Relaxed structures from a DFT study of F on O's site in a stack of amorphous SiO2 between Ru(0001) electrodes with 1.1 more O per nm²

They can include metastable forms and reference structures, such as a clean host or a free molecule. Learned potentials proposed many of the starting structures, and made any amorphous part.

A periodic cell (FO73Ru75Si36), relaxed in r2SCAN:
185
Lattice="9.7515 0 0 0.3751 9.7442 0 0.5397 -0.2174 29.5115" pbc="T T T"
Ru 9.439 0.434 0.007
Ru 7.548 2.442 -0.003
Ru 6.451 6.94 0.008
Ru 9.075 7.631 0.013
Ru 1.936 8.309 0.041
Ru 4.575 8.862 0.001
Ru 7.201 9.547 0.019
Ru 3.805 0.695 2.019
Ru 6.432 1.348 2.014
Ru 9.068 1.989 2.046
Ru 1.933 2.649 2.009
Ru 4.559 3.287 2.02
Ru 7.184 3.943 2.037
Ru 9.811 4.583 2.045
Ru 5.317 5.889 2.032
Ru 7.928 6.543 2.045
Ru 1.181 0.058 2.054
Ru 2.691 5.234 2.062
Ru 0.776 7.167 2.083
Ru 3.455 7.826 2.066
Ru 6.072 8.482 2.057
Ru 8.701 9.133 2.053
Ru 9.441 0.484 4.186
Ru 2.328 1.137 4.181
Ru 4.949 1.772 4.174
Ru 7.566 2.42 4.186
Ru 0.449 3.073 4.191
Ru 3.07 3.717 4.187
Ru 5.694 4.371 4.183
Ru 8.324 5.021 4.19
Ru 1.195 5.662 4.186
Ru 3.828 6.32 4.189
Ru 6.442 6.964 4.198
Ru 9.075 7.622 4.203
Ru 1.945 8.268 4.185
Ru 4.573 8.928 4.182
Ru 7.193 9.576 4.192
Ru 1.196 0.038 6.32
Ru 3.819 0.688 6.331
Ru 6.441 1.338 6.349
Ru 9.073 1.989 6.328
Ru 1.943 2.636 6.326
Ru 4.573 3.286 6.332
Ru 7.184 3.935 6.329
Ru 9.82 4.585 6.338
Ru 2.693 5.235 6.34
Ru 5.315 5.88 6.335
Ru 7.946 6.525 6.314
Ru 0.834 7.184 6.322
Ru 3.444 7.84 6.326
Ru 6.06 8.482 6.322
Ru 8.705 9.138 6.322
Ru 9.457 0.504 8.373
Ru 2.332 1.128 8.388
Ru 4.941 1.787 8.386
Ru 7.573 2.408 8.38
Ru 0.463 3.06 8.384
Ru 3.058 3.723 8.389
Ru 5.673 4.353 8.379
Ru 8.314 4.967 8.392
Ru 1.238 5.666 8.381
Ru 3.813 6.319 8.384
Ru 6.484 6.983 8.389
Ru 9.054 7.629 8.365
Ru 1.963 8.276 8.385
Ru 4.533 8.919 8.384
Ru 7.205 9.594 8.378
O 7.801 7.659 10.079
F 8.161 5.155 10.795
Si 8.111 6.682 11.311
O 9.578 6.93 11.94
O 6.884 6.735 12.339
O 5.537 8.992 12.68
O 2.707 0.629 12.911
O 4.303 6.608 13.045
O 1.841 5.688 13.217
Si 5.695 7.431 13.168
Si 0.745 6.898 13.268
Si 4.224 0.295 13.491
O 1.559 8.273 13.456
O 4.978 1.665 13.911
Si 3.322 5.649 13.917
O 4.066 4.208 14.032
Si 2.416 9.439 14.12
O 9.436 6.854 14.491
O 6.164 7.379 14.696
O 3.931 9.113 14.707
O 0.433 2.797 14.757
O 7.989 4.526 14.776
Si 4.398 2.86 14.874
O 1.211 0.438 15.29
O 3.005 6.203 15.411
O 3.004 2.338 15.467
Si 8.707 5.866 15.508
Si 9.054 3.583 15.589
Si 1.477 1.982 15.718
O 5.418 3.073 16.114
O 9.788 4.915 16.269
Si 6.285 7.291 16.287
O 7.733 6.614 16.533
O 8.508 2.591 16.773
O 5.099 6.398 16.945
Si 3.473 6.591 16.895
O 6.292 8.778 16.889
O 3.16 8.145 17.241
O 1.205 2.398 17.27
Si 5.63 2.791 17.705
O 6.309 1.346 18.011
O 2.68 5.748 18.042
Si 9.547 2.661 18.064
Si 6.215 9.579 18.284
O 4.178 2.885 18.416
O 6.582 3.896 18.368
Si 3.416 8.718 18.738
O 4.321 -0.067 18.812
O 9.194 4.09 18.762
O 2.142 9.592 19.123
O 9.585 1.58 19.27
Si 7.715 4.517 19.316
O 7.389 6.096 19.317
O 7.065 8.777 19.389
Si 2.826 6.043 19.655
O 3.698 7.429 19.709
Si 3.644 3.118 19.92
Si 1.195 1.061 20.013
O 2.254 2.298 20.134
O 3.46 4.695 20.244
Si 7.559 7.459 20.163
O 9.131 7.646 20.404
O 1.559 6.365 20.585
O 7.689 3.916 20.82
O 4.813 2.693 20.969
O 0.832 0.407 21.427
Si 10.057 6.856 21.461
O 6.806 7.233 21.583
O 9.37 5.531 22.088
Si 8.473 4.189 22.201
O 3.629 1.028 22.444
Si 4.677 2.261 22.511
O 9.383 2.923 22.673
O 10.262 7.917 22.666
Si 1.286 9.338 22.815
Si 6.707 7.886 23.057
O 7.761 9.148 23.09
O 6.016 1.651 23.165
O 5.225 8.494 23.231
O 7.333 4.375 23.319
O 2.708 8.746 23.28
O 4.143 3.485 23.433
Si 4.058 9.55 23.5
O 0.56 0.737 23.922
Si 6.955 0.662 24.031
Si 9.513 2.14 24.101
O 6.944 6.78 24.219
O 8.073 1.636 24.634
Si 7.043 5.217 24.659
O 3.788 0.554 24.93
Si 4.18 4.127 24.921
O 3.215 5.401 25.055
O 6.268 -0.14 25.242
O 10.113 3.165 25.204
O 5.675 4.623 25.289
O 8.209 4.977 25.74
O 3.624 2.994 25.977
Si 9.626 4.356 26.233
O 0.907 5.611 26.194
Si 3.808 1.433 26.274
Si 2.457 6.058 26.338
O 2.702 7.68 26.27
Si 6.329 9.54 26.813
O 5.257 1.293 27.073
O 2.714 0.599 27.175
O 5.04 8.549 27.186
Si 3.33 8.652 27.443
O 7.683 9.188 27.541
O 9.491 3.725 27.723
O 3.034 5.461 27.744
Ru 2.804 0.922 29.476
Ru 5.455 1.591 29.454
Ru 0.933 2.889 29.472
Ru 3.616 3.532 29.497
Ru 6.235 4.166 29.508
Ru 8.861 4.782 29.476
Ru 1.779 5.473 29.508
Ru 4.313 6.056 29.476

A periodic cell (FO73Ru75Si36), relaxed in r2SCAN:
185
Lattice="9.7515 0 0 0.3751 9.7442 0 0.5397 -0.2174 29.5115" pbc="T T T"
Ru 9.405 0.442 0.004
Ru 6.415 6.946 0.003
Ru 9.043 7.637 0.013
Ru 1.901 8.317 0.038
Ru 4.543 8.868 -0.003
Ru 7.169 9.554 0.02
Ru 3.769 0.7 2.016
Ru 6.396 1.357 2.011
Ru 9.034 1.994 2.043
Ru 1.898 2.656 2.005
Ru 4.52 3.293 2.015
Ru 7.15 3.95 2.034
Ru 9.776 4.589 2.042
Ru 5.282 5.898 2.026
Ru 7.891 6.55 2.036
Ru 1.144 0.065 2.053
Ru 2.653 5.241 2.06
Ru 0.743 7.176 2.077
Ru 3.42 7.834 2.064
Ru 6.035 8.489 2.055
Ru 8.668 9.142 2.052
Ru 9.401 0.488 4.188
Ru 2.29 1.144 4.181
Ru 4.91 1.778 4.171
Ru 7.532 2.429 4.185
Ru 0.409 3.079 4.194
Ru 3.031 3.722 4.182
Ru 5.652 4.377 4.173
Ru 8.287 5.032 4.178
Ru 1.163 5.672 4.183
Ru 3.791 6.326 4.189
Ru 6.407 6.974 4.188
Ru 9.036 7.633 4.197
Ru 1.907 8.273 4.189
Ru 4.534 8.932 4.183
Ru 7.157 9.581 4.184
Ru 1.162 0.047 6.323
Ru 3.778 0.696 6.329
Ru 6.406 1.349 6.326
Ru 9.034 1.99 6.33
Ru 1.906 2.641 6.327
Ru 4.529 3.289 6.322
Ru 7.157 3.938 6.324
Ru 9.778 4.581 6.332
Ru 2.664 5.239 6.332
Ru 5.282 5.893 6.333
Ru 7.906 6.54 6.279
Ru 0.78 7.202 6.332
Ru 3.403 7.842 6.322
Ru 6.025 8.486 6.338
Ru 8.665 9.142 6.341
Ru 9.407 0.481 8.38
Ru 2.299 1.141 8.384
Ru 4.904 1.777 8.383
Ru 7.544 2.425 8.381
Ru 0.401 3.071 8.385
Ru 3.03 3.725 8.388
Ru 5.619 4.341 8.364
Ru 8.286 5.019 8.372
Ru 1.215 5.663 8.367
Ru 3.783 6.334 8.383
Ru 6.419 6.971 8.396
Ru 9.043 7.635 8.392
Ru 1.915 8.282 8.387
Ru 4.523 8.912 8.382
Ru 7.149 9.623 8.373
O 7.998 6.485 9.928
Si 8.193 6.205 11.509
F 8.192 4.65 11.764
O 9.635 6.788 11.955
O 6.938 6.843 12.264
O 5.569 9.021 12.669
O 2.734 0.638 12.883
O 4.385 6.615 13.052
O 1.933 5.67 13.23
Si 5.761 7.467 13.152
Si 0.817 6.859 13.272
O 1.593 8.265 13.398
Si 4.245 0.307 13.48
O 5.001 1.667 13.918
Si 3.409 5.657 13.929
O 4.156 4.222 14.052
Si 2.434 9.438 14.077
O 9.53 6.843 14.517
O 6.257 7.414 14.676
O 3.942 9.113 14.682
O 0.43 2.815 14.758
O 8.004 4.572 14.828
Si 4.429 2.858 14.884
O 1.223 0.445 15.238
O 3.008 2.364 15.441
O 3.073 6.222 15.414
Si 8.768 5.892 15.547
Si 9.064 3.599 15.611
Si 1.485 1.983 15.692
O 5.441 3.042 16.133
O 9.821 4.912 16.309
Si 6.349 7.333 16.271
O 7.809 6.69 16.549
O 8.52 2.589 16.78
O 5.173 6.421 16.924
Si 3.546 6.603 16.897
O 6.309 8.82 16.873
O 1.219 2.361 17.256
O 3.222 8.151 17.258
Si 5.656 2.782 17.724
O 2.757 5.745 18.038
O 6.35 1.351 18.053
Si 9.569 2.63 18.063
Si 6.249 9.582 18.292
O 4.198 2.871 18.424
O 6.599 3.9 18.375
O 4.361 -0.068 18.843
O 9.223 4.053 18.777
Si 3.464 8.709 18.763
O 2.18 9.562 19.156
O 9.609 1.543 19.262
Si 7.746 4.493 19.325
O 7.438 6.074 19.327
O 7.104 8.75 19.368
Si 2.869 6.034 19.655
O 3.752 7.412 19.724
Si 3.659 3.101 19.927
Si 1.216 1.038 20.023
O 2.269 2.281 20.137
Si 7.594 7.444 20.161
O 3.475 4.677 20.253
O 9.162 7.642 20.407
O 1.591 6.369 20.568
O 7.709 3.887 20.826
O 4.83 2.677 20.974
O 0.84 0.4 21.441
Si 10.088 6.84 21.454
O 6.831 7.229 21.578
O 9.404 5.506 22.068
Si 8.498 4.17 22.201
O 3.639 1.016 22.443
Si 4.685 2.249 22.515
O 9.401 2.905 22.685
O 10.281 7.894 22.67
Si 1.295 9.32 22.822
Si 6.722 7.878 23.052
O 7.774 9.142 23.096
O 6.022 1.644 23.179
O 5.239 8.485 23.224
O 7.355 4.37 23.314
O 2.721 8.731 23.281
O 4.143 3.477 23.428
Si 4.07 9.537 23.498
O 0.565 0.713 23.935
Si 6.96 0.651 24.04
Si 9.523 2.119 24.113
O 6.955 6.771 24.214
O 8.08 1.623 24.644
Si 7.052 5.208 24.654
O 3.793 0.541 24.928
Si 4.183 4.119 24.916
O 3.221 5.394 25.057
O 6.268 -0.153 25.246
O 10.119 3.144 25.217
O 5.68 4.613 25.277
O 8.211 4.964 25.739
O 3.626 2.986 25.971
Si 9.625 4.341 26.236
O 0.907 5.592 26.192
Si 3.802 1.424 26.269
Si 2.455 6.048 26.337
O 2.688 7.671 26.268
Si 6.315 9.524 26.814
O 5.248 1.28 27.074
O 2.698 0.596 27.164
O 5.019 8.541 27.183
Si 3.309 8.649 27.44
O 7.664 9.159 27.545
O 9.475 3.718 27.727
O 3.027 5.455 27.748
Ru 2.77 0.93 29.471
Ru 5.42 1.593 29.451
Ru 8.055 2.231 29.508
Ru 0.897 2.894 29.468
Ru 3.58 3.539 29.492
Ru 6.201 4.172 29.503
Ru 8.825 4.791 29.47
Ru 1.745 5.48 29.504
Ru 4.278 6.066 29.479
